Relaxed structures from a DFT study of interstitial H near the interface of amorphous Hf0.5Zr0.5O2 on amorphous SiO2

They can include metastable forms and reference structures, such as a clean host or a free molecule. Learned potentials proposed many of the starting structures, and made any amorphous part.

A periodic cell (HHf20O150Si35Zr20, charge +1), relaxed in r2SCAN:
226
Lattice="11 0 0 0 11 0 0 0 24.4819" pbc="T T T"
O 7.069 3.728 0.082
Hf 8.02 7.375 0.12
Si 8.018 2.405 0.193
Zr 3.282 10.758 0.264
O 0.771 8.682 0.469
O 1.202 3.312 0.563
O 7.049 1.286 0.941
Hf 4.314 7.587 0.937
O 9.325 2.827 1.099
Zr 10.624 4.683 1.165
O 6.23 8 1.221
O 1.568 0.271 1.318
Hf 10.79 10.289 1.254
O 9.057 8.757 1.369
O 8.69 5.906 1.51
Zr 7.289 10.12 1.476
O 3.985 0.874 1.901
O 3.381 9.251 1.946
O 9.101 0.183 2
Zr 2.251 2.149 2.08
O 0.635 5.952 2.335
O 4.231 3.349 2.49
O 3.422 6.701 2.522
Hf 5.698 1.946 2.711
O 5.862 10.807 2.946
O 0.256 1.68 3.026
O 7.404 3.022 2.992
O 0.229 9.115 2.964
Hf 9.288 1.944 3.111
O 9.816 4.185 3.244
Hf 7.868 5.003 3.189
Hf 1.679 7.672 3.302
O 7.555 9.125 3.288
O 1.75 3.644 3.447
Zr 9.357 8.259 3.397
O 5.935 5.474 3.639
Zr 3.727 10.479 3.554
Zr 3.918 5.008 3.671
O 2.585 1.064 3.973
O 8.339 6.647 4.346
O 8.213 0.629 4.369
Zr 0.368 5.05 4.395
O 10.936 7.156 4.495
O 2.732 8.799 4.597
O 5.383 1.701 4.66
O 2.189 6.035 4.692
Zr 6.727 10.102 4.869
Hf 1.143 2.057 4.998
O 10.002 2.403 5.225
O 9.24 9.103 5.318
O 4.723 10.181 5.267
O 3.905 3.9 5.401
O 7.609 4.408 5.438
O 6.176 8.176 5.505
O 0.304 0.226 5.609
O 4.469 6.319 5.65
Zr 6.518 6.207 5.698
O 1.275 3.91 5.89
Zr 9.23 0.407 6.094
O 10.169 5.34 6.115
Hf 4.167 8.383 6.21
Zr 9.811 7.361 6.303
Hf 4.479 2.189 6.362
O 2.454 1.63 6.644
Zr 9.021 3.67 6.609
Hf 2.782 5.187 6.647
O 7.325 10.673 6.742
O 8.03 6.752 7.124
Zr 0.935 10.142 7.129
O 8.409 1.854 7.232
O 0.506 8.09 7.175
O 2.853 9.69 7.389
O 4.887 0.571 7.607
O 5.948 2.901 7.627
O 3.224 7.013 7.59
O 9.909 10.342 7.753
O 3.456 3.7 8.005
O 5.117 8.749 7.993
O 1.271 5.54 8.089
O 0.062 3.023 8.156
O 5.829 5.72 8.174
Zr 6.791 0.976 8.294
Zr 1.885 2.245 8.554
O 8.811 4.24 8.581
O 1.04 0.395 8.694
Hf 1.653 7.457 8.834
Hf 7.801 6.046 9.032
Hf 4.039 10.325 9.012
Hf 5.166 4.003 9.254
Zr 10.852 4.647 9.303
O 9.803 6.526 9.306
Hf 4.871 7.327 9.405
O 3.41 1.335 9.62
O 8.444 1.125 9.719
O 3.174 8.481 9.738
O 0.427 8.943 9.706
O 6.057 10.469 9.707
Zr 10.172 10.773 9.746
O 6.91 7.599 9.865
O 5.968 2.241 10.133
O 3.838 5.678 10.05
O 6.893 4.63 10.284
O 1.521 3.597 10.417
Hf 8.021 2.915 10.635
O 1.1 6.317 10.57
O 9.055 9.284 10.712
O 9.892 3.701 10.98
Zr 10.399 7.686 11.004
O 10.949 0.954 11.078
Zr 7.048 9.352 11.093
O 5.086 8.257 11.37
O 3.869 10.53 11.358
Hf 4.207 1.555 11.501
O 4.166 3.704 11.467
Hf 2.509 5.17 11.574
Hf 0.336 2.627 11.954
O 8.939 6.624 11.979
H 4.834 4.003 12.107
Si 4.162 9.235 12.29
O 7.396 10.878 12.272
O 2.408 1.844 12.427
O 7.872 2.443 12.505
O 0.364 7.836 12.695
O 5.473 1.535 12.984
Si 7.05 1.189 13.141
O 1.04 4.371 13.07
O 3.479 5.946 13.113
O 7.254 8.187 13.091
O 2.909 8.659 13.123
Si 8.379 7.026 13.419
O 5.218 9.712 13.461
O 0.33 1.901 13.819
Si 1.851 1.403 13.927
O 1.959 10.832 14.088
O 7.692 5.827 14.247
Si 0.052 7.588 14.254
Si 6.163 8.668 14.252
O 9.651 4.157 14.352
O 9.445 7.763 14.403
Si 0.242 4.559 14.533
Si 4.311 6.057 14.492
O 5.358 7.312 14.543
Si 2.299 9.33 14.485
O 7.46 0.935 14.68
O 5.049 4.609 14.67
O 0.439 6.134 14.795
O 2.79 2.15 14.983
O 0.958 8.647 15.056
Si 8.398 4.739 15.232
O 7.035 9.404 15.395
O 3.405 9.297 15.658
O 7.211 3.781 15.812
O 0.708 3.852 15.901
O 3.455 6.285 15.86
Si 7.665 10.865 15.854
Si 5.597 3.897 16.042
O 4.941 2.443 16.345
O 9.215 10.901 16.347
Si 3.392 1.989 16.476
O 9.112 5.432 16.501
O 3.089 0.503 16.999
O 0.312 1.425 16.952
Si 3.369 9.933 17.146
O 6.84 0.292 17.168
Si 0.898 2.939 17.218
O 5.077 4.818 17.289
Si 4.199 6.196 17.311
O 2.503 2.922 17.461
Si 10.012 0.648 17.556
O 5.301 7.355 17.558
O 4.778 9.845 17.844
Si 8.917 5.708 18.075
O 2.372 9.063 18.07
O 9.158 1.799 18.348
O 7.595 6.535 18.31
Si 6.184 10.381 18.311
O 3.095 6.461 18.463
O 0.163 3.473 18.565
O 10.177 6.552 18.607
O 7.032 9.039 18.647
Si 6.438 7.531 18.699
O 10.371 10.557 18.7
O 8.71 4.327 18.877
Si 2.591 7.864 19.15
Si 9.695 3.098 19.171
O 5.99 0.266 19.626
O 1.199 7.585 19.847
Si 10.656 7.222 19.987
O 5.902 7.139 20.181
Si 9.897 10.198 20.211
O 3.626 8.367 20.307
O 9.864 8.592 20.349
O 8.43 10.769 20.566
Si 7.026 0.52 20.818
O 9.693 2.866 20.789
O 7.219 2.106 20.928
O 10.446 6.16 21.202
Si 4.717 7.564 21.201
O 10.941 10.901 21.241
Si 8.38 2.865 21.748
O 3.951 6.286 21.835
O 7.831 4.338 22.114
O 6.331 10.996 22.17
O 5.387 8.522 22.349
Si 0.445 0.335 22.703
O 1.011 1.872 22.708
Si 10.66 6.601 22.748
O 1.049 7.502 22.664
O 5.215 4.221 22.792
O 2.607 4.118 22.895
Si 3.892 5.144 22.998
O 1.742 10.28 23.041
Si 6.109 9.743 23.13
O 8.569 2.073 23.172
Si 6.705 4.64 23.25
O 9.431 7.478 23.259
Si 1.967 2.821 23.633
O 6.78 6.182 23.637
Si 1.611 8.665 23.599
O 10.784 5.373 23.814
O 10.435 0.021 23.896
O 7.488 9.347 23.896
O 3.188 8.6 23.984
O 3.077 1.818 24.277
O 3.941 5.91 24.419
O 5.249 10.267 24.425

A periodic cell (HHf20O150Si35Zr20, net moment 1 μB), relaxed in r2SCAN:
226
Lattice="11 0 0 0 11 0 0 0 24.4819" pbc="T T T"
O 7.07 3.724 0.081
Hf 8.028 7.365 0.142
Si 8.016 2.399 0.202
Zr 3.295 10.762 0.262
O 0.772 8.693 0.474
O 1.212 3.303 0.562
O 7.044 1.281 0.936
Hf 4.318 7.592 0.938
O 9.325 2.817 1.102
Zr 10.623 4.669 1.175
O 6.236 7.99 1.225
O 1.58 0.271 1.3
Hf 10.796 10.302 1.276
O 9.063 8.751 1.375
O 8.694 5.89 1.519
Zr 7.291 10.117 1.483
O 3.988 0.877 1.901
O 3.397 9.257 1.934
O 9.089 0.177 1.995
Zr 2.247 2.141 2.093
O 0.635 5.942 2.327
O 4.222 3.351 2.503
O 3.426 6.703 2.513
Hf 5.692 1.947 2.734
O 5.865 10.808 2.947
O 0.247 1.623 3.015
O 7.404 3.013 2.997
O 0.235 9.117 2.966
Hf 9.289 1.929 3.125
O 9.822 4.166 3.247
Hf 7.876 4.993 3.219
Hf 1.679 7.662 3.304
O 7.558 9.121 3.29
O 1.709 3.613 3.443
Zr 9.36 8.257 3.409
O 5.945 5.474 3.644
Zr 3.729 10.474 3.557
Zr 3.938 5.019 3.687
O 2.576 1.05 3.97
O 8.353 6.647 4.349
O 8.221 0.614 4.373
Zr 0.372 5.04 4.397
O 10.947 7.154 4.495
O 2.738 8.794 4.578
O 5.373 1.705 4.671
O 2.195 6.026 4.674
Zr 6.725 10.094 4.877
Hf 1.144 2.036 5.019
O 10.015 2.377 5.218
O 9.254 9.098 5.319
O 4.724 10.176 5.262
O 3.896 3.894 5.389
O 7.633 4.411 5.44
O 6.174 8.163 5.489
O 0.317 0.2 5.647
O 4.474 6.306 5.649
Zr 6.523 6.203 5.73
O 1.276 3.908 5.879
Zr 9.239 0.374 6.105
O 10.174 5.339 6.112
Hf 4.16 8.38 6.212
Zr 9.828 7.354 6.316
Hf 4.476 2.202 6.394
O 2.45 1.642 6.649
Zr 9.051 3.647 6.622
Hf 2.776 5.182 6.655
O 7.329 10.655 6.736
O 8.037 6.768 7.125
O 8.409 1.836 7.22
O 0.513 8.056 7.202
Zr 0.925 10.108 7.179
O 2.86 9.727 7.38
O 3.177 7.034 7.54
O 4.903 0.563 7.59
O 5.941 2.899 7.647
O 9.88 10.299 7.768
O 3.451 3.698 7.994
O 5.126 8.736 7.968
O 0.028 3.03 8.092
O 1.274 5.512 8.095
O 5.819 5.757 8.175
Zr 6.791 0.979 8.291
Zr 1.857 2.246 8.568
O 8.796 4.237 8.56
O 0.975 0.414 8.704
Hf 1.681 7.414 8.884
Hf 7.787 6.031 9.023
Hf 4.047 10.342 9.024
Hf 5.121 4.005 9.315
Zr 10.831 4.629 9.303
O 9.783 6.505 9.324
Hf 4.908 7.363 9.415
O 3.371 1.277 9.579
O 8.449 1.113 9.722
O 3.193 8.509 9.721
O 0.439 8.914 9.701
O 6.083 10.446 9.676
Zr 10.153 10.764 9.766
O 6.939 7.589 9.894
O 3.787 5.788 10.006
O 5.976 2.204 10.127
O 6.893 4.613 10.264
O 1.413 3.544 10.371
O 1.088 6.263 10.58
Hf 7.984 2.893 10.658
O 9.069 9.267 10.738
O 9.845 3.686 10.979
Zr 10.416 7.655 11.014
O 10.916 0.915 11.128
O 4.008 3.638 11.095
Zr 7.062 9.365 11.093
O 3.893 10.578 11.349
O 5.107 8.308 11.373
Hf 4.206 1.664 11.474
Hf 2.599 5.06 11.528
Hf 0.289 2.618 11.963
O 8.972 6.619 12.042
H 5.978 5.717 12.2
Si 4.178 9.293 12.285
O 7.361 10.899 12.27
O 2.387 1.881 12.428
O 7.855 2.441 12.533
O 0.374 7.885 12.698
O 5.433 1.565 12.996
O 1.017 4.343 13.061
O 3.453 5.902 13.106
O 7.268 8.208 13.113
O 2.933 8.683 13.114
Si 6.998 1.2 13.151
Si 8.398 7.056 13.464
O 5.221 9.738 13.483
O 0.314 1.883 13.833
Si 1.847 1.416 13.92
O 1.98 10.846 14.096
O 7.71 5.88 14.327
Si 0.07 7.609 14.251
Si 6.15 8.67 14.255
O 9.635 4.157 14.357
O 9.468 7.811 14.432
Si 0.234 4.562 14.511
Si 4.306 6.04 14.463
O 5.336 7.314 14.517
Si 2.324 9.342 14.479
O 7.414 0.927 14.689
O 5.056 4.612 14.695
O 0.426 6.138 14.77
O 2.777 2.164 14.989
O 0.997 8.643 15.065
Si 8.403 4.743 15.259
O 7.01 9.393 15.421
O 3.423 9.311 15.665
O 7.211 3.791 15.844
O 3.452 6.285 15.842
O 0.696 3.866 15.894
Si 7.632 10.862 15.862
Si 5.593 3.907 16.059
O 4.928 2.455 16.369
O 9.182 10.912 16.359
Si 3.378 2.002 16.477
O 9.148 5.395 16.535
O 3.08 0.515 17.006
O 0.285 1.438 16.954
O 6.81 0.295 17.178
Si 0.878 2.953 17.207
Si 3.359 9.945 17.151
O 5.069 4.83 17.308
Si 4.191 6.206 17.291
O 2.481 2.928 17.466
O 5.291 7.37 17.54
Si 9.987 0.663 17.559
O 4.75 9.853 17.889
Si 8.916 5.71 18.092
O 2.352 9.075 18.069
O 7.59 6.547 18.277
Si 6.166 10.386 18.326
O 9.135 1.815 18.354
O 3.086 6.476 18.445
O 0.141 3.489 18.557
O 10.166 6.566 18.627
Si 6.428 7.533 18.681
O 7.018 9.044 18.653
O 10.355 10.575 18.705
O 8.696 4.347 18.922
Si 2.586 7.873 19.142
Si 9.683 3.108 19.179
O 5.986 0.272 19.643
O 1.202 7.588 19.854
Si 10.658 7.231 20.003
O 5.895 7.127 20.162
Si 9.895 10.21 20.219
O 3.626 8.368 20.299
O 9.871 8.604 20.362
O 8.426 10.772 20.577
Si 7.025 0.524 20.832
O 9.695 2.86 20.796
O 7.219 2.11 20.939
O 10.449 6.165 21.213
Si 4.719 7.561 21.19
O 10.938 10.914 21.246
Si 8.384 2.865 21.759
O 3.952 6.285 21.825
O 7.838 4.339 22.119
O 6.334 10.996 22.184
O 5.396 8.521 22.331
Si 0.447 0.337 22.712
O 1.015 1.874 22.71
O 1.051 7.499 22.676
O 5.221 4.226 22.786
Si 10.663 6.596 22.764
O 2.613 4.117 22.892
Si 3.897 5.146 22.994
O 1.742 10.278 23.034
Si 6.119 9.731 23.132
O 8.572 2.07 23.177
Si 6.71 4.642 23.255
O 9.433 7.471 23.272
Si 1.978 2.818 23.634
O 6.786 6.182 23.64
Si 1.611 8.669 23.605
O 10.786 5.361 23.818
O 10.439 0.023 23.906
O 7.496 9.333 23.895
O 3.19 8.6 23.979
O 3.096 1.813 24.255
O 3.945 5.916 24.411
O 5.257 10.247 24.427

A periodic cell (HHf20O150Si35Zr20, net moment 1 μB), relaxed in r2SCAN:
226
Lattice="11 0 0 0 11 0 0 0 24.4819" pbc="T T T"
O 7.068 3.691 0.057
Si 8.024 2.376 0.19
Hf 8.056 7.351 0.153
Zr 3.303 10.75 0.261
O 0.806 8.655 0.494
O 1.23 3.281 0.553
O 7.071 1.253 0.939
Hf 4.335 7.576 0.927
O 9.338 2.783 1.085
Zr 10.62 4.653 1.153
O 6.251 7.977 1.214
O 1.571 0.269 1.285
Hf 10.796 10.27 1.26
O 8.703 5.804 1.438
O 9.072 8.729 1.381
Zr 7.301 10.09 1.489
O 3.986 0.868 1.898
O 3.418 9.248 1.912
O 9.117 0.143 2.036
Zr 2.252 2.132 2.09
O 0.665 5.904 2.291
O 4.231 3.333 2.492
O 3.432 6.686 2.492
Hf 5.705 1.937 2.736
O 0.251 1.658 3.026
O 7.402 3.034 2.958
O 0.281 9.17 2.988
O 5.857 10.809 2.95
Hf 9.281 1.941 3.118
O 9.82 4.163 3.231
Hf 7.889 5.013 3.179
Hf 1.669 7.636 3.26
O 7.531 9.115 3.291
O 1.752 3.614 3.448
Zr 9.405 8.4 3.518
Zr 3.721 10.458 3.549
O 5.94 5.481 3.592
Zr 3.934 5.003 3.662
O 2.57 1.035 3.969
O 8.174 0.671 4.368
Zr 0.38 5.037 4.377
O 8.331 6.662 4.355
O 10.979 7.131 4.437
O 2.761 8.759 4.545
O 5.382 1.719 4.681
O 2.216 6.009 4.67
Zr 6.725 10.114 4.872
Hf 1.132 2.041 4.997
O 9.992 2.391 5.226
O 4.712 10.182 5.262
O 3.92 3.911 5.4
O 7.597 4.39 5.401
O 9.15 9.251 5.4
O 6.172 8.187 5.502
O 0.297 0.214 5.644
O 4.485 6.317 5.644
Zr 6.536 6.218 5.652
O 1.292 3.893 5.886
Zr 9.211 0.412 6.099
O 10.165 5.284 6.084
Zr 9.765 7.343 6.196
Hf 4.154 8.373 6.177
Hf 4.478 2.218 6.391
O 2.453 1.643 6.641
Zr 9 3.676 6.607
Hf 2.772 5.189 6.632
O 7.28 10.702 6.754
O 7.996 6.662 7.12
O 8.383 1.863 7.242
O 0.461 8.089 7.168
Zr 0.879 10.117 7.173
O 2.824 9.716 7.352
O 3.166 7.035 7.543
O 4.869 0.58 7.598
O 5.921 2.905 7.698
O 9.864 10.394 7.801
O 3.431 3.71 8.01
O 5.092 8.748 7.967
O 0.009 3.027 8.127
O 1.242 5.526 8.085
Zr 6.782 0.979 8.287
O 5.759 5.759 8.252
Zr 1.825 2.268 8.512
O 8.771 4.219 8.608
O 1.007 0.411 8.728
Hf 1.628 7.434 8.827
Hf 7.76 6.024 9.025
Hf 4.007 10.319 8.962
Hf 5.09 4.036 9.336
Zr 10.819 4.653 9.313
O 9.741 6.493 9.395
Hf 4.87 7.368 9.41
O 3.349 1.288 9.591
O 8.42 1.131 9.749
O 3.151 8.515 9.718
O 0.388 8.93 9.7
O 6.05 10.437 9.658
Zr 10.155 10.78 9.779
O 6.912 7.616 9.883
O 3.781 5.783 10.041
O 5.944 2.201 10.204
O 6.867 4.618 10.303
O 1.413 3.571 10.382
Hf 8.002 2.932 10.631
O 1.075 6.29 10.567
O 9.043 9.318 10.801
O 9.85 3.698 11.013
Zr 10.396 7.669 11.02
O 3.986 3.632 11.14
Zr 7.026 9.365 11.052
O 10.897 0.933 11.159
Hf 4.199 1.646 11.348
O 5.087 8.305 11.401
O 3.91 10.591 11.407
Hf 2.576 5.085 11.53
Hf 0.315 2.634 11.96
O 8.94 6.642 12.046
O 7.094 10.982 12.234
Si 4.162 9.285 12.318
O 2.424 1.871 12.42
O 7.864 2.478 12.546
O 0.359 7.862 12.712
O 1.024 4.367 13.073
O 3.492 5.879 13.114
O 7.253 8.241 13.124
O 2.902 8.671 13.124
Si 7.058 1.248 13.185
O 5.426 1.747 13.195
Si 8.377 7.076 13.466
O 5.165 9.727 13.557
H 5.202 2.514 13.748
O 0.358 1.907 13.843
Si 1.883 1.421 13.909
O 1.998 10.853 14.12
O 7.699 5.877 14.314
Si 0.051 7.608 14.264
Si 6.137 8.666 14.279
O 9.642 4.161 14.37
O 9.448 7.814 14.447
Si 0.241 4.569 14.522
Si 4.321 6.016 14.476
O 5.36 7.283 14.535
Si 2.304 9.337 14.49
O 7.474 0.913 14.696
O 5.068 4.565 14.716
O 0.419 6.145 14.8
O 2.856 2.163 14.96
O 0.962 8.662 15.07
Si 8.415 4.766 15.261
O 7.015 9.391 15.436
O 3.396 9.277 15.682
O 7.231 3.803 15.864
O 0.715 3.862 15.895
O 3.472 6.252 15.856
Si 7.667 10.839 15.882
Si 5.621 3.92 16.117
O 4.964 2.453 16.377
O 9.219 10.892 16.36
Si 3.403 2 16.474
O 9.152 5.434 16.527
O 0.318 1.43 16.95
O 3.102 0.514 16.991
O 6.846 0.298 17.186
Si 0.898 2.948 17.207
Si 3.367 9.941 17.153
O 5.081 4.834 17.348
Si 4.2 6.215 17.312
O 2.506 2.93 17.45
O 5.311 7.368 17.541
Si 10.02 0.653 17.56
O 4.779 9.855 17.848
Si 8.937 5.72 18.093
O 2.367 9.101 18.099
O 9.162 1.812 18.337
O 7.607 6.547 18.296
Si 6.182 10.386 18.328
O 3.091 6.497 18.453
O 0.168 3.479 18.559
O 10.192 6.569 18.62
Si 6.442 7.531 18.694
O 7.03 9.043 18.657
O 10.383 10.568 18.705
O 8.721 4.34 18.896
Si 9.703 3.103 19.174
Si 2.595 7.891 19.164
O 5.986 0.271 19.64
O 1.208 7.607 19.865
Si 10.667 7.233 20.005
O 5.898 7.119 20.163
Si 9.905 10.205 20.217
O 3.644 8.377 20.311
O 9.864 8.599 20.352
O 8.434 10.777 20.549
Si 7.033 0.522 20.827
O 9.705 2.854 20.785
O 7.229 2.109 20.924
O 10.459 6.158 21.201
Si 4.729 7.556 21.203
O 10.949 10.901 21.243
Si 8.394 2.858 21.753
O 3.953 6.279 21.819
O 7.856 4.334 22.111
O 6.352 10.986 22.176
O 5.419 8.512 22.331
Si 0.454 0.317 22.714
O 1.022 1.853 22.708
O 1.06 7.487 22.671
O 5.238 4.224 22.759
Si 10.677 6.575 22.759
O 2.629 4.096 22.878
Si 3.908 5.13 22.984
O 1.742 10.255 23.04
Si 6.14 9.725 23.135
O 8.58 2.051 23.162
Si 6.724 4.636 23.248
O 9.451 7.452 23.269
Si 1.994 2.798 23.627
O 6.8 6.173 23.637
Si 1.627 8.644 23.61
O 10.814 5.328 23.786
O 7.514 9.326 23.892
O 10.433 10.995 23.893
O 3.209 8.58 23.962
O 3.117 1.792 24.232
O 3.959 5.896 24.401
O 5.268 10.242 24.418

A periodic cell (HHf20O150Si35Zr20, net moment 1 μB), relaxed in r2SCAN:
226
Lattice="11 0 0 0 11 0 0 0 24.4819" pbc="T T T"
O 7.065 3.69 0.064
Hf 8.053 7.353 0.144
Si 8.023 2.376 0.192
Zr 3.292 10.747 0.266
O 0.792 8.652 0.483
O 1.224 3.281 0.555
O 7.069 1.254 0.944
Hf 4.331 7.576 0.93
O 9.338 2.785 1.084
Zr 10.621 4.663 1.153
O 6.248 7.977 1.218
O 1.564 0.269 1.292
Hf 10.791 10.265 1.251
O 8.703 5.808 1.433
O 9.066 8.73 1.382
Zr 7.299 10.086 1.492
O 3.984 0.865 1.899
O 3.404 9.243 1.927
O 9.12 0.145 2.041
Zr 2.253 2.136 2.088
O 0.669 5.91 2.294
O 4.238 3.333 2.486
O 3.434 6.686 2.5
Hf 5.71 1.936 2.719
O 0.258 1.683 3.029
O 7.404 3.038 2.957
O 0.286 9.172 2.985
O 5.857 10.804 2.95
Hf 9.285 1.948 3.115
O 9.82 4.173 3.23
Hf 7.885 5.021 3.171
Hf 1.681 7.648 3.271
O 7.531 9.117 3.296
O 1.771 3.628 3.45
Zr 9.408 8.409 3.522
O 5.937 5.486 3.591
Zr 3.728 10.462 3.556
Zr 3.931 4.999 3.662
O 2.58 1.044 3.975
O 8.175 0.681 4.37
Zr 0.383 5.045 4.377
O 8.331 6.666 4.35
O 10.985 7.138 4.438
O 2.764 8.768 4.566
O 5.389 1.708 4.666
O 2.219 6.014 4.679
Zr 6.735 10.122 4.88
Hf 1.137 2.056 4.997
O 9.993 2.407 5.229
O 4.719 10.191 5.274
O 3.926 3.904 5.404
O 7.586 4.396 5.392
O 9.145 9.265 5.403
O 6.181 8.198 5.523
O 0.294 0.231 5.612
O 4.486 6.324 5.647
Zr 6.536 6.224 5.654
O 1.293 3.9 5.891
Zr 9.214 0.432 6.103
O 10.167 5.291 6.08
Zr 9.766 7.355 6.193
Hf 4.171 8.384 6.203
Hf 4.479 2.191 6.367
O 2.454 1.626 6.645
Zr 8.986 3.692 6.593
Hf 2.783 5.189 6.634
O 7.288 10.713 6.767
O 8.002 6.671 7.118
O 0.47 8.126 7.145
Zr 0.917 10.153 7.137
O 8.387 1.879 7.249
O 2.84 9.686 7.373
O 4.866 0.581 7.621
O 5.932 2.909 7.649
O 3.21 7.017 7.58
O 9.914 10.432 7.791
O 3.442 3.71 8.011
O 5.1 8.761 8.005
O 1.247 5.552 8.077
O 0.066 3.006 8.186
O 5.784 5.722 8.226
Zr 6.783 0.987 8.307
Zr 1.887 2.244 8.551
O 8.808 4.238 8.587
O 1.092 0.374 8.738
Hf 1.619 7.471 8.793
Hf 7.782 6.037 9.03
Hf 4.008 10.332 9.005
Hf 5.143 4.008 9.274
Zr 10.842 4.652 9.302
O 9.768 6.503 9.382
Hf 4.852 7.334 9.407
O 3.421 1.369 9.636
O 8.432 1.124 9.743
O 3.145 8.484 9.731
O 0.398 8.941 9.712
O 6.033 10.474 9.722
Zr 10.179 10.775 9.771
O 6.898 7.604 9.87
O 3.821 5.686 10.072
O 5.959 2.248 10.167
O 6.887 4.626 10.297
O 1.518 3.617 10.435
Hf 8.018 2.918 10.641
O 1.093 6.333 10.56
O 9.047 9.29 10.735
O 9.887 3.71 10.993
Zr 10.386 7.679 11.016
O 10.944 0.966 11.105
Zr 7.036 9.357 11.083
O 5.068 8.267 11.38
O 3.848 10.543 11.368
Hf 4.215 1.565 11.508
O 4.151 3.714 11.49
Hf 2.494 5.194 11.569
Hf 0.336 2.647 11.955
O 8.932 6.63 12.021
H 4.82 4.018 12.125
Si 4.145 9.248 12.293
O 7.372 10.872 12.293
O 2.406 1.85 12.439
O 7.873 2.44 12.516
O 0.364 7.811 12.714
O 5.468 1.546 13.011
Si 7.043 1.192 13.149
O 1.025 4.391 13.084
O 3.465 5.959 13.127
O 7.235 8.196 13.108
O 2.888 8.673 13.125
Si 8.367 7.046 13.448
O 5.189 9.721 13.479
O 0.325 1.93 13.831
Si 1.839 1.411 13.929
O 1.911 10.838 14.098
O 7.683 5.85 14.288
Si 0.039 7.585 14.269
Si 6.143 8.681 14.261
O 9.633 4.155 14.362
O 9.434 7.789 14.428
Si 0.226 4.56 14.54
Si 4.297 6.067 14.501
Si 2.275 9.339 14.484
O 5.341 7.324 14.565
O 7.459 0.945 14.693
O 5.039 4.619 14.684
O 0.405 6.132 14.83
O 2.786 2.136 14.996
O 0.95 8.641 15.072
Si 8.39 4.742 15.246
O 7.017 9.416 15.406
O 3.387 9.317 15.653
O 7.2 3.785 15.826
O 0.697 3.851 15.909
O 3.444 6.287 15.875
Si 7.668 10.869 15.859
Si 5.587 3.901 16.049
O 9.223 10.898 16.341
O 4.936 2.443 16.354
Si 3.388 1.99 16.486
O 9.117 5.414 16.519
O 3.091 0.511 17.033
O 0.318 1.421 16.959
Si 3.373 9.939 17.145
O 6.87 0.295 17.192
Si 0.895 2.939 17.221
O 5.065 4.814 17.302
Si 4.189 6.192 17.323
O 2.501 2.93 17.466
Si 10.013 0.645 17.554
O 5.294 7.347 17.573
O 4.802 9.842 17.8
Si 8.922 5.702 18.088
O 2.391 9.067 18.079
O 9.158 1.8 18.339
O 7.596 6.529 18.308
Si 6.193 10.374 18.313
O 3.085 6.457 18.476
O 0.162 3.469 18.572
O 10.181 6.553 18.609
Si 6.437 7.519 18.708
O 7.03 9.028 18.658
O 10.367 10.554 18.698
O 8.713 4.327 18.898
Si 9.695 3.09 19.177
Si 2.597 7.867 19.16
O 5.976 0.248 19.633
O 1.197 7.609 19.848
Si 10.659 7.224 19.991
O 5.906 7.118 20.186
Si 9.894 10.194 20.211
O 3.64 8.362 20.31
O 9.854 8.588 20.346
O 8.425 10.766 20.554
Si 7.019 0.508 20.821
O 9.692 2.841 20.789
O 7.214 2.095 20.923
O 10.458 6.152 21.194
Si 4.724 7.55 21.21
O 10.94 10.891 21.238
Si 8.378 2.846 21.751
O 3.947 6.273 21.826
O 7.843 4.322 22.111
O 6.335 10.978 22.173
O 5.402 8.506 22.347
Si 0.448 0.315 22.706
O 1.017 1.85 22.705
Si 10.676 6.575 22.749
O 1.059 7.487 22.661
O 5.23 4.218 22.772
O 2.622 4.094 22.883
Si 3.901 5.127 22.992
O 1.738 10.255 23.037
Si 6.127 9.723 23.139
O 8.567 2.043 23.163
Si 6.718 4.631 23.251
O 9.449 7.452 23.262
Si 1.985 2.795 23.628
O 6.797 6.169 23.639
Si 1.621 8.643 23.604
O 10.815 5.334 23.785
O 7.506 9.327 23.893
O 10.428 10.996 23.888
O 3.2 8.581 23.971
O 3.107 1.79 24.239
O 3.953 5.896 24.408
O 5.26 10.242 24.425
